Relaxed surfaces of Mn2CN3 (R-3m)

Miller indices refer to the conventional cell with roughly a = 3.2 Å, c = 21.0 Å. A slab's termination, or an adsorbate's site, needn't be the most stable one. Unless it was free, the lattice is the bulk crystal's, which may come from another functional.

A (10-14) slab (6 C, 12 Mn and 18 N atoms), relaxed in r2SCAN:
36
Lattice="3.1807 0 0 0 8.1211 0 0 0 27.3525" pbc="T T F"
N 1.59 0.686 7.239
Mn 0 2.099 7.562
C 1.59 7.639 7.596
N 1.59 3.525 7.839
N 1.59 6.463 7.991
Mn 0 4.977 8.056
N 0 1.798 9.716
Mn 1.59 3.328 9.836
C 0 0.676 10.181
N 0 4.807 10.153
Mn 1.59 6.209 10.403
N 0 7.66 10.656
N 1.59 3.067 11.972
Mn 0 4.564 12.19
C 1.59 1.958 12.494
N 1.59 6.017 12.534
Mn 0 7.448 12.815
N 1.59 0.849 13.012
N 0 4.275 14.342
Mn 1.59 5.797 14.539
N 0 7.228 14.82
C 0 3.165 14.861
Mn 1.59 0.559 15.164
N 0 2.057 15.382
N 1.59 5.585 16.699
Mn 0 7.036 16.952
N 1.59 0.317 17.201
C 1.59 4.448 17.174
Mn 0 1.796 17.518
N 1.59 3.325 17.639
Mn 1.59 0.147 19.298
N 0 6.782 19.364
N 0 1.599 19.516
Mn 1.59 3.024 19.793
C 0 5.606 19.758
N 0 4.438 20.115
